Relaxed surfaces of TeBi2F4 (R-3m)

Miller indices refer to the conventional cell with roughly a = 4.2 Å, c = 23.6 Å. A slab's termination, or an adsorbate's site, needn't be the most stable one. Unless it was free, the lattice is the bulk crystal's, which may come from another functional.

A (0001) slab (8 Bi, 16 F and 4 Te atoms), relaxed in r2SCAN with the first 14 atoms held:
28
Lattice="4.1798 0 0 0 7.2396 0 0 0 30.1313" pbc="T T F"
F 0 2.413 11.742
F 2.09 6.033 11.742
F 2.09 1.207 12.648
F 0 4.826 12.648
Bi 0 0 12.864
Bi 2.09 3.62 12.864
Te 0 2.413 15.066
Te 2.09 6.033 15.066
Bi 2.09 1.207 17.267
Bi 0 4.826 17.267
F 0 0 17.483
F 2.09 3.62 17.483
F 0 2.413 18.39
F 2.09 6.033 18.39
Te 0 7.208 7.141
F 0 4.345 8.675
Bi 2.09 6.216 8.993
F 2.09 1.185 9.456
Bi 0 2.331 9.549
F 2.09 3.461 10.377
F 0 0.057 10.566
F 2.09 1.149 19.565
F 0 4.985 19.754
Bi 2.09 6.115 20.582
F 0 0.022 20.675
Bi 0 2.23 21.139
F 2.09 4.101 21.456
Te 2.09 1.238 22.99

A (0001) slab (4 Bi, 8 F and 2 Te atoms), relaxed in r2SCAN with the first 6 atoms held:
14
Lattice="4.1798 0 0 -2.0899 3.6198 0 0 0 28.9434" pbc="T T F"
Bi 0 2.413 12.756
F 2.09 1.207 12.971
F 0 0 13.878
F 0 2.413 15.066
F 2.09 1.207 15.972
Bi 0 0 16.188
F 0 0 7.363
F 0 2.413 8.23
Bi 2.09 1.207 8.328
Te 0 0 10.548
Te 0 2.413 18.395
Bi 2.09 1.207 20.615
F 0 0 20.714
F 0 2.413 21.581

A (10-14) slab (8 Bi, 16 F and 4 Te atoms), relaxed in r2SCAN with the first 10 atoms held:
28
Lattice="4.1798 0 0 0 9.2028 0 0 0 26.3839" pbc="T T F"
Bi 2.09 7.913 11.524
Te 0 5.406 11.651
Bi 2.09 2.899 11.778
F 0 8.73 12.438
F 2.09 0.932 12.99
F 0 2.576 13.394
F 2.09 3.98 13.946
Bi 0 0.609 14.606
Te 2.09 7.304 14.733
Bi 0 4.797 14.86
F 0 7.987 7.414
F 2.09 0.45 7.629
Te 2.09 3.615 8.426
Bi 0 0.533 8.521
Bi 0 5.676 8.715
F 2.09 6.973 9.471
F 0 8.252 10.064
F 2.09 0.591 10.286
F 0 2.177 10.858
F 2.09 1.331 15.526
F 0 2.916 16.098
F 2.09 4.458 16.32
F 0 5.737 16.913
Bi 2.09 7.034 17.669
Bi 2.09 2.974 17.863
Te 0 9.095 17.958
F 0 3.058 18.755
F 2.09 4.723 18.97

A (1 0 -1 10) slab (24 Bi, 48 F and 12 Te atoms), relaxed in r2SCAN with the first 30 atoms held:
84
Lattice="8.3596 0 0 0 14.387 0 0 0 26.2888" pbc="T T F"
Te 0 6.072 11.173
Te 4.18 6.072 11.173
F 0 2.731 11.886
F 4.18 2.731 11.886
F 2.09 1.226 11.989
F 6.27 1.226 11.989
Bi 0 11.319 11.955
Bi 4.18 11.319 11.955
F 0 13.954 12.328
F 4.18 13.954 12.328
Bi 2.09 3.861 12.362
Bi 6.27 3.861 12.362
F 2.09 12.448 12.431
F 6.27 12.448 12.431
Te 2.09 9.108 13.144
Te 6.27 9.108 13.144
F 2.09 5.767 13.858
F 6.27 5.767 13.858
Bi 2.09 14.354 13.926
Bi 6.27 14.354 13.926
F 0 4.261 13.961
F 4.18 4.261 13.961
F 2.09 2.602 14.3
F 6.27 2.602 14.3
Bi 0 6.896 14.334
Bi 4.18 6.896 14.334
F 0 1.097 14.403
F 4.18 1.097 14.403
Te 0 12.143 15.116
Te 4.18 12.143 15.116
Te 0 0.061 7.191
F 4.18 12.765 7.481
F 2.362 9.994 7.825
F 5.998 9.994 7.825
F 0 11.235 7.974
F 2.041 6.592 8.317
F 6.318 6.592 8.317
Bi 1.981 12.319 8.315
Bi 6.378 12.319 8.315
F 0 8.282 8.43
Bi 0 5.096 8.501
Bi 4.18 5.336 8.461
F 4.18 7.986 8.569
Te 2.157 3.11 8.982
Te 6.203 3.11 8.982
Bi 2.056 8.635 9.432
Bi 6.304 8.635 9.432
F 2.191 14.233 9.774
F 6.168 14.233 9.774
F 0 12.834 10.027
F 4.18 12.696 10.146
Bi 0 0.73 10.235
F 4.18 9.809 10.316
F 1.918 11.088 10.268
F 6.442 11.088 10.268
Bi 4.18 0.786 10.586
F 0 9.505 10.577
Bi 4.18 3.043 15.703
F 0 8.71 15.711
F 1.918 7.128 16.021
F 6.442 7.128 16.021
F 4.18 8.406 15.973
Bi 0 3.098 16.054
F 4.18 5.519 16.143
F 0 5.381 16.262
F 2.191 3.982 16.515
F 6.168 3.982 16.515
Bi 2.056 9.58 16.857
Bi 6.304 9.58 16.857
Te 2.157 0.719 17.307
Te 6.203 0.719 17.307
F 4.18 10.229 17.72
Bi 4.18 12.879 17.828
Bi 0 13.119 17.787
F 0 9.933 17.859
Bi 1.981 5.896 17.973
Bi 6.378 5.896 17.973
F 2.041 11.623 17.972
F 6.318 11.623 17.972
F 0 6.98 18.315
F 2.362 8.221 18.464
F 5.998 8.221 18.464
F 4.18 5.45 18.808
Te 0 3.767 19.098

A (10-17) slab (10 Bi, 20 F and 5 Te atoms), relaxed in r2SCAN with the first 9 atoms held:
35
Lattice="4.1798 0 0 -2.0899 11.5211 0 0 0 25.8945" pbc="T T F"
Bi 2.09 10.045 11.279
Bi 2.09 5.942 12.154
F 0 6.973 12.816
Te 0 3.56 12.947
F 0 10.167 12.922
F 2.09 8.474 12.972
F 0 0.147 13.078
Bi 2.09 1.178 13.741
Bi 0 8.596 14.616
Bi 2.09 0.495 7.535
Te 2.09 9.94 7.542
F 0 1.968 7.676
F 0 5.206 7.985
F 2.09 6.784 8.043
F 2.09 3.338 8.281
Bi 0 7.298 8.817
Bi 0 3.489 9.282
Te 2.09 0.852 10.396
F 2.09 4.581 10.411
F 0 5.991 10.494
F 2.09 7.573 10.475
F 0 9.069 10.47
F 0 1.129 15.4
F 2.09 9.572 15.424
F 0 11.068 15.42
F 2.09 2.539 15.484
Te 2.09 6.268 15.499
Bi 0 3.631 16.613
Bi 2.09 11.343 17.078
F 2.09 3.782 17.614
F 2.09 0.336 17.852
F 0 1.914 17.91
F 0 5.152 18.219
Bi 2.09 6.625 18.359
Te 0 8.701 18.353
